Relaxed structures: amorphous Fe67B20Hf13

A learned potential made each cell by melting and quenching, and DFT then relaxed it at 0 K.

A cell of the glass, with its volume free (20 B, 67 Fe and 13 Hf atoms), relaxed in r2SCAN:
100
Lattice="10.5612 0 0 0 10.5612 0 0 0 10.5612" pbc="T T T"
B 8.472 8.676 0.064
B 4.539 2.003 0.295
Hf 3.038 7.815 0.376
B 5.251 8.625 0.605
Hf 7.122 4.887 0.765
Hf 0.418 1.582 0.908
Hf 2.393 3.944 0.97
Fe 10.285 4.609 0.95
B 8.629 0.988 1.214
Fe 4.376 5.624 1.167
Fe 8.938 6.978 1.267
Fe 6.709 7.374 1.302
Fe 9.862 9.623 1.389
B 5.284 1.089 1.566
Fe 3.13 1.177 1.649
Fe 1.757 9.637 1.737
B 8.7 3.592 1.837
Hf 7 9.866 1.853
Fe 4.946 3.322 2.019
B 4.866 7.633 1.99
Fe 7.21 2.092 2.204
Fe 4.284 9.676 2.444
Hf 0.856 6.906 2.57
B 7.458 6.352 2.886
Fe 9.242 5.286 3.011
Fe 9.744 2.663 3.171
Fe 5.456 5.704 3.186
B 0.124 9.265 3.222
Fe 9.05 0.341 3.313
Fe 0.989 0.78 3.275
Fe 3.085 4.987 3.3
Fe 3.386 7.337 3.264
Fe 8.817 8.02 3.387
Fe 2.658 2.576 3.509
Fe 7.228 4.114 3.477
Fe 5.112 1.245 3.574
B 3.05 0.488 3.675
Fe 0.791 4.363 3.932
Fe 2.107 9.111 4.139
Hf 5.816 7.972 4.375
Fe 7.594 2.035 4.55
Fe 5.121 3.57 4.6
B 0.261 8.157 4.604
Fe 6.76 10.383 4.685
B 3.954 6.031 4.875
Fe 7.61 6.027 4.932
B 3.798 1.673 5.104
Fe 10.055 6.328 5.126
Fe 10.442 10.142 5.069
Fe 1.834 6.418 5.178
Fe 4.141 10.151 5.214
Fe 9.175 4.069 5.254
Fe 10.529 2.164 5.397
B 8.686 0.539 5.469
Fe 1.895 0.685 5.619
Hf 2.77 3.784 5.835
Fe 3.485 7.994 5.896
Hf 8.657 8.569 5.905
Fe 5.721 1.569 6.2
Fe 5.487 5.726 6.193
Fe 7.095 3.76 6.299
B 8.342 1.975 6.447
Fe 1.059 8.84 6.585
Fe 0.555 4.676 6.99
Fe 8.602 5.739 7.114
B 2.852 9.895 7.122
Fe 3.419 1.435 7.188
Fe 9.838 0.564 7.29
B 4.714 7.289 7.264
Fe 6.888 7.444 7.375
Fe 7.549 10.556 7.384
Fe 5.05 3.691 7.517
Fe 3.186 5.871 7.469
Hf 5.235 9.551 7.515
Fe 1.105 2.2 7.598
Fe 0.104 6.957 7.623
Fe 9.328 3.279 7.744
Fe 7.309 2.176 8.328
Fe 2.659 8.013 8.275
Fe 9.086 8.9 8.394
Fe 2.835 3.734 8.581
B 3.459 0.003 8.668
Fe 7.128 4.584 8.671
Fe 5.027 1.604 8.812
Hf 1.146 10.311 9.019
B 10.046 1.697 9.064
Fe 9.514 5.24 9.313
Fe 1.417 5.658 9.376
Hf 5.383 6.658 9.377
Fe 8.005 7.018 9.475
Fe 0.564 3.423 9.558
Fe 6.706 9.24 9.708
Fe 2.75 1.708 9.818
Fe 8.873 0.148 9.913
B 3.364 5.488 9.852
Fe 4.896 3.863 9.977
Hf 0.154 7.759 10.19
Fe 8.748 2.773 10.418
Fe 6.678 1.378 10.549
Fe 4.51 10.376 10.473

A cell of the glass, with its volume free (20 B, 67 Fe and 13 Hf atoms), relaxed in r2SCAN:
100
Lattice="10.5658 0 0 0 10.5658 0 0 0 10.5658" pbc="T T T"
Fe 5.583 8.531 0.301
Fe 7.137 4.806 0.539
B 0.888 1.173 0.574
Hf 4.518 0.423 0.681
Fe 2.526 2.399 0.669
Fe 8.201 9.328 0.755
Fe 4.59 6.33 0.896
Fe 10.191 7.908 1.023
B 1.605 8.896 1.132
Fe 8.908 3.112 1.216
Fe 1.777 6.761 1.214
Hf 6.485 2.395 1.683
Fe 1.203 4.391 1.742
Fe 7.118 7.241 1.718
Fe 3.769 4.175 1.809
Fe 9.467 5.696 1.807
Fe 10.471 10.158 1.839
Fe 2.154 0.253 1.989
Fe 3.629 8.606 1.951
Fe 0.143 2.129 2.231
B 7.9 4.255 2.556
Fe 5.945 5.293 2.647
B 5.235 7.311 2.71
Fe 3.705 1.98 2.841
Hf 6.223 9.574 2.906
Fe 8.585 0.568 2.977
Fe 3.317 6.353 3.014
B 8.428 2.669 3.247
B 7.892 5.915 3.16
Fe 0.705 6.329 3.301
Fe 1.527 8.683 3.337
Hf 9.045 8.271 3.387
Fe 10.002 4.028 3.666
Fe 3.726 10.345 3.713
Fe 4.955 3.617 3.92
Hf 1.306 1.237 4.301
Hf 2.403 4.174 4.318
Fe 6.754 7.186 4.418
Fe 4.287 8.112 4.429
Fe 7.288 4.19 4.531
Hf 6.502 1.559 4.669
Fe 9.081 5.981 4.78
Fe 9.273 1.837 5.032
B 0.519 5.537 5.146
Fe 4.884 5.723 5.116
Fe 10.05 9.985 5.123
Fe 3.939 1.595 5.219
Fe 2.449 6.754 5.274
Fe 7.568 9.861 5.304
Fe 0.252 7.677 5.361
Fe 5.177 9.922 5.795
Fe 0.069 3.557 6.003
Hf 2.389 9.526 5.993
B 8.813 4.353 6.083
Fe 5.189 3.483 6.269
B 1.495 5.104 6.455
Fe 7.319 5.653 6.534
Fe 8.489 8.038 6.489
Fe 5.55 7.537 6.692
Fe 7.813 2.743 6.789
Fe 0.573 0.789 6.871
B 10.538 8.966 6.936
B 3.928 0.703 7.037
Fe 10.015 6.021 7.029
Hf 2.502 2.8 7.074
Fe 3.386 5.352 7.071
B 6.64 9.415 7.219
B 5.375 5.369 7.273
Fe 6.026 1.083 7.514
Hf 8.756 0.015 7.748
Fe 9.907 2.4 8.006
Hf 1.766 7.189 7.966
B 2.541 0.47 8.054
B 8.423 6.673 8.144
B 4.439 4.199 8.309
Fe 0.784 4.451 8.25
Fe 6.289 3.409 8.424
Fe 8.835 4.552 8.528
Hf 4.425 9.421 8.489
Fe 1.033 9.684 8.492
Fe 6.732 5.641 8.787
Fe 7.045 8.143 8.819
Fe 4.611 6.641 8.949
Fe 9.767 8.194 8.904
Fe 3.963 1.81 9.03
Fe 1.331 1.738 9.164
Fe 7.972 2.262 9.527
Fe 6.797 10.467 9.614
B 5.965 1.797 9.745
Hf 2.684 4.804 9.906
Fe 0.196 5.995 9.954
B 1.011 8.266 10.115
Fe 3.086 8.041 10.224
Fe 2.293 10.359 10.237
Fe 0.115 3.332 10.298
Fe 8.435 6.692 10.264
Fe 4.983 3.598 10.378
B 6.328 6.723 10.389
Fe 9.499 0.801 10.521
B 9.174 4.745 10.549

A cell of the glass, with its volume free (20 B, 67 Fe and 13 Hf atoms), relaxed in r2SCAN:
100
Lattice="10.5384 0 0 0 10.5384 0 0 0 10.5384" pbc="T T T"
Fe 4.473 0.952 0.103
Hf 2.727 5.173 0.183
B 7.149 3.83 0.354
B 4.302 7.273 0.444
Fe 0.321 9.035 0.5
Fe 0.318 6.359 0.581
Fe 8.575 5.434 0.693
Fe 4.928 3.439 0.936
Fe 0.369 4.106 0.881
B 8.934 7.475 0.868
Fe 6.377 9.965 0.929
Fe 2.385 7.67 1
Fe 6.746 1.915 1.127
Fe 2.618 2.661 1.099
Fe 0.4 1.735 1.252
Fe 2.138 0.094 1.388
Fe 6.64 7.4 1.386
Fe 8.782 0.684 1.475
Fe 6.496 4.878 2.143
Hf 4.162 9.07 2.143
Fe 4.602 6.278 2.245
Fe 8.376 9.007 2.22
Hf 8.786 3.533 2.319
Fe 10.524 7.685 2.403
B 1.674 8.851 2.45
Fe 4.121 1.355 2.625
B 10.395 5.465 2.595
B 1.949 1.772 2.855
Fe 10.481 10.023 2.923
Fe 6.2 0.25 3.027
Fe 1.158 3.676 3.043
Fe 3.659 3.801 2.996
Fe 8.398 6.461 3.06
B 7.852 1.465 3.168
Hf 2.159 6.213 3.213
Fe 6.129 2.884 3.294
Fe 6.43 8.428 3.599
B 6.293 6.324 3.653
Fe 2.187 10.46 3.765
B 10.392 6.589 4.046
Hf 10.169 1.756 4.167
Fe 9.247 8.343 4.423
B 7.774 2.401 4.587
Fe 5.16 4.804 4.579
Fe 7.644 4.772 4.64
Fe 1.419 8.369 4.561
Fe 10.227 4.601 4.687
Fe 4.552 7.276 4.701
Fe 4.368 9.829 4.699
Fe 5.247 1.541 5.047
Hf 2.589 2.177 5.178
B 9.033 6.401 5.162
Hf 7.688 10.361 5.17
B 6.438 3.192 5.391
Fe 10.53 9.99 5.528
Fe 2.426 4.878 5.592
Fe 7.111 7.161 5.63
B 5.699 8.75 5.888
Fe 0.418 6.772 6.063
Fe 2.379 10.14 6.088
Fe 8.747 3.241 6.227
B 4.235 5.666 6.197
B 5.483 10.462 6.298
Fe 2.811 7.293 6.476
Fe 4.475 3.3 6.554
Fe 8.997 8.28 6.896
Fe 0.692 4.234 7.031
Fe 9.083 5.568 7.047
Fe 6.941 1.797 7.055
Hf 6.414 4.811 7.109
Hf 0.308 1.672 7.194
Fe 5.128 7.146 7.325
B 2.458 3.057 7.527
Fe 4.06 9.263 7.487
Fe 8.802 0.149 7.602
Fe 6.655 9.48 7.658
Fe 4.783 1.198 7.759
Hf 0.87 9.04 7.947
Fe 3.377 5.02 7.963
Fe 2.555 0.874 8.211
Fe 1.33 6.2 8.25
Fe 7.361 7.111 8.187
Fe 7.961 4.87 9.108
Fe 3.386 7.329 9.067
B 5.01 10.168 9.116
Fe 6.14 2.947 9.234
Fe 10.285 4.669 9.179
Fe 9.728 7.077 9.154
Fe 3.744 2.979 9.281
Fe 6.782 0.679 9.44
Fe 1.334 2.904 9.394
Fe 0.427 0.522 9.72
Hf 8.909 2.386 9.708
Fe 5.657 8.344 9.68
B 1.389 7.625 9.814
Hf 8.511 9.329 9.817
Fe 2.922 9.645 9.827
Hf 5.622 5.608 9.965
B 2.37 1.248 10.199
B 7.736 6.994 10.154

A cell of the glass, with its volume free (20 B, 67 Fe and 13 Hf atoms), relaxed in r2SCAN:
100
Lattice="10.5561 0 0 0 10.5561 0 0 0 10.5561" pbc="T T T"
Fe 4.87 0.671 0.243
Fe 1.672 0.813 0.177
Fe 10.514 4.748 0.273
Fe 8.076 3.765 0.439
Fe 7.585 8.536 0.38
Fe 10.4 7.405 0.495
B 5.476 9.088 0.558
Hf 9.713 10.111 0.841
Fe 5.904 2.741 0.987
Fe 3.835 7.099 1.063
Fe 1.705 8.85 1.263
Fe 1.565 3.445 1.427
Fe 6.336 5.329 1.448
Fe 3.907 4.52 1.472
B 7.624 6.952 1.623
Fe 6.805 10.404 1.604
B 9.718 3.401 1.741
Fe 8.397 1.758 1.791
Fe 4.006 9.707 1.879
Fe 9.171 5.646 2.087
Fe 0.359 1.592 2.187
Hf 1.555 6.226 2.317
Fe 5.8 7.812 2.261
Hf 3.471 1.783 2.351
Fe 7.716 3.707 2.911
B 0.187 4.161 2.952
Fe 8.033 8.49 2.967
Fe 6.335 1.573 3.146
Fe 1.646 10.343 3.102
Fe 5.283 3.672 3.238
B 2.838 4.101 3.177
Fe 10.511 8.572 3.306
B 9.571 2.846 3.435
Fe 4.386 5.904 3.422
Fe 7.258 6.02 3.523
Fe 3.382 8.095 3.515
Fe 5.755 9.771 3.767
B 3.649 10.244 3.862
Hf 8.913 0.424 3.996
Fe 9.609 4.934 4.52
Hf 1.142 2.36 4.579
Fe 1.58 5.028 4.638
Fe 4.438 1.387 4.792
Fe 5.874 7.317 4.925
B 0.616 10.358 4.899
Fe 3.625 3.631 4.957
Fe 8.838 7.375 4.962
Fe 1.538 8.327 5.094
Fe 5.762 4.705 5.2
Fe 2.522 0.125 5.528
Fe 6.598 1.158 5.457
Fe 4.265 9.041 5.521
B 7.534 5.744 5.583
Hf 8.038 3.152 5.685
Fe 0.285 6.448 5.948
Fe 9.785 9.351 6.012
Hf 3.388 6.323 6.086
B 3.063 1.945 6.325
Hf 7.121 9.378 6.267
B 8.6 0.744 6.52
Fe 0.091 1.053 6.617
B 7.651 7.089 6.665
B 1.124 9.788 6.671
Fe 5.045 3.011 6.796
Fe 2.101 3.735 6.784
Fe 10.393 3.839 6.784
B 0.717 8.158 7.079
Fe 8.802 5.436 7.213
Fe 2.708 8.654 7.332
Hf 4.587 0.33 7.398
Hf 6.02 5.597 7.625
Fe 9.408 7.722 7.657
Fe 5.052 8.168 7.694
Fe 7.045 1.341 7.765
Fe 1.959 0.593 8.071
Fe 9.31 2.154 8.141
B 3.297 2.338 8.092
Fe 3.564 4.406 8.392
Hf 0.897 5.999 8.478
Fe 7.334 7.992 8.516
Fe 8.871 10.222 8.546
Fe 7.535 3.617 8.704
Fe 3.594 6.706 8.948
Fe 1.186 2.997 8.996
B 9.692 4.121 8.955
Fe 0.594 9.19 9.003
B 0.154 0.806 9.114
Fe 5.354 2.395 9.099
Fe 6.272 9.919 9.306
B 3.456 1.132 9.393
B 9.18 8.41 9.602
Hf 3.408 9.241 9.783
Hf 8.324 6.061 9.878
Fe 5.272 4.805 10.026
Fe 7.558 1.284 10.12
Fe 5.671 7.275 10.058
Fe 3.369 2.907 10.386
Fe 2.406 5.232 10.411
Fe 10.015 2.272 10.492
B 1.954 7.276 10.49
